Relaxed structures from a DFT study of the aqueous equilibrium [Al(H2O)6]³⁺ + C6H6NO6³⁻ ⇌ [Al(C6H6NO6)(H2O)2] + 4 H2O; ligand, in any protonation state: nitrilotriacetate

They can include metastable forms and fragments. Learned potentials proposed many of the starting structures.

A dissolved species (1 Al, 6 C, 10 H, 1 N and 8 O atoms, singlet), relaxed in B3LYP-D4 in a continuum of water:
26
pbc="F F F"
Al -0.144 -0.382 -1.043
N 0.248 0.323 0.87
C 0.033 -0.838 1.763
C 0.349 -2.131 1.008
O 0.291 -2.036 -0.283
O 0.594 -3.173 1.616
C 1.676 0.757 0.847
C 2.344 0.579 -0.516
O 1.613 0.062 -1.447
O 3.518 0.921 -0.666
C -0.68 1.459 1.069
C -1 2.108 -0.279
O -0.798 1.35 -1.312
O -1.453 3.251 -0.337
H 0.627 -0.772 2.685
H -1.029 -0.888 2.043
H 2.258 0.182 1.581
H 1.758 1.816 1.128
H -0.283 2.204 1.772
H -1.632 1.084 1.471
O -0.34 -1.011 -2.826
O -2.004 -0.874 -0.683
H -1.215 -1.099 -3.24
H 0.286 -0.727 -3.514
H -2.739 -0.364 -1.063
H -2.277 -1.805 -0.644

A dissolved species (1 Al, 6 C, 8 H, 1 N and 7 O atoms, singlet), relaxed in B3LYP-D4 in a continuum of water:
23
pbc="F F F"
Al -0.516 0.612 -1.017
N 0.317 -0.345 0.629
C 1.548 0.423 0.93
C 2.034 1.152 -0.32
O 1.124 1.316 -1.249
O 3.175 1.586 -0.408
C 0.579 -1.73 0.171
C -0.328 -2.081 -1.006
O -0.836 -1.05 -1.635
O -0.514 -3.24 -1.348
C -0.714 -0.257 1.69
C -1.681 0.888 1.402
O -1.675 1.318 0.164
O -2.43 1.326 2.264
H 1.317 1.202 1.671
H 2.343 -0.213 1.343
H 0.466 -2.463 0.981
H 1.611 -1.799 -0.205
H -0.272 -0.148 2.69
H -1.317 -1.177 1.688
O -1.246 1.561 -2.465
H -0.783 1.594 -3.32
H -2.201 1.525 -2.65

A dissolved species (1 Al, 6 C, 8 H, 1 N and 7 O atoms, singlet), relaxed in B3LYP-D4 in a continuum of water:
23
pbc="F F F"
Al 1.124 0.045 -0.641
N -0.678 0.006 0.395
C -1.032 -1.43 0.489
C 0.218 -2.296 0.352
O 1.245 -1.697 -0.197
O 0.223 -3.471 0.693
C -1.615 0.792 -0.443
C -1.145 0.798 -1.896
O 0.121 0.506 -2.064
O -1.896 1.1 -2.812
C -0.38 0.631 1.705
C 0.86 1.515 1.605
O 1.629 1.273 0.572
O 1.122 2.349 2.461
H -1.567 -1.665 1.419
H -1.687 -1.698 -0.354
H -1.605 1.841 -0.112
H -2.647 0.423 -0.369
H -1.233 1.203 2.095
H -0.14 -0.156 2.435
O 2.726 0.156 -1.62
H 3.585 -0.012 -1.194
H 2.771 -0.216 -2.519

A dissolved species with 12 outer waters (1 Al, 6 C, 34 H, 1 N and 20 O atoms, singlet), relaxed in B3LYP-D4 in a continuum of water:
62
pbc="F F F"
Al 0.25 0.449 0.557
N 0.151 0.61 2.66
C -0.055 -0.769 3.148
C 0.569 -1.773 2.183
O 0.773 -1.331 0.987
O 0.8 -2.93 2.547
C 1.461 1.171 3.098
C 2.477 1.222 1.963
O 2.007 1.051 0.783
O 3.673 1.445 2.199
C -0.968 1.541 2.917
C -1.066 2.55 1.774
O -0.502 2.184 0.671
O -1.679 3.611 1.925
H 0.339 -0.918 4.163
H -1.132 -0.993 3.166
H 1.874 0.597 3.939
H 1.326 2.206 3.445
H -0.87 2.062 3.88
H -1.914 0.982 2.925
O 0.585 0.486 -1.262
O -1.511 -0.23 0.375
H -0.112 0.313 -1.977
H 1.497 0.272 -1.6
H -2.178 0.264 -0.178
H -1.642 -1.208 0.154
O 3.052 -0.247 -1.974
H 3.387 -0.061 -2.863
H 3.747 0.078 -1.343
O -2.2 5.013 -0.412
H -1.403 4.774 -0.934
H -2.033 4.569 0.453
O -3.28 0.808 -1.319
H -3.563 1.762 -1.378
H -4.1 0.291 -1.302
O 1.689 -2.596 -1.307
H 2.291 -1.888 -1.626
H 1.357 -2.256 -0.444
O 4.954 0.575 -0.175
H 5.539 1.272 -0.508
H 4.548 0.95 0.642
O -1.968 -2.706 -0.339
H -1.469 -3.423 0.126
H -1.602 -2.724 -1.252
O -1.234 0.037 -3.044
H -1.163 -0.945 -3.057
H -2.046 0.25 -2.529
O 0.144 3.869 -1.452
H -0.04 3.233 -0.725
H 0.056 3.344 -2.262
O -0.48 -4.72 0.831
H 0.06 -4.18 1.446
H 0.154 -5.001 0.132
O -0.629 -2.625 -2.763
H 0.26 -2.64 -2.323
H -0.632 -3.353 -3.402
O -4.078 3.367 -1.474
H -3.402 4 -1.108
H -4.219 3.648 -2.391
O 1.44 -5.319 -1.122
H 1.642 -4.369 -1.288
H 1.069 -5.647 -1.955
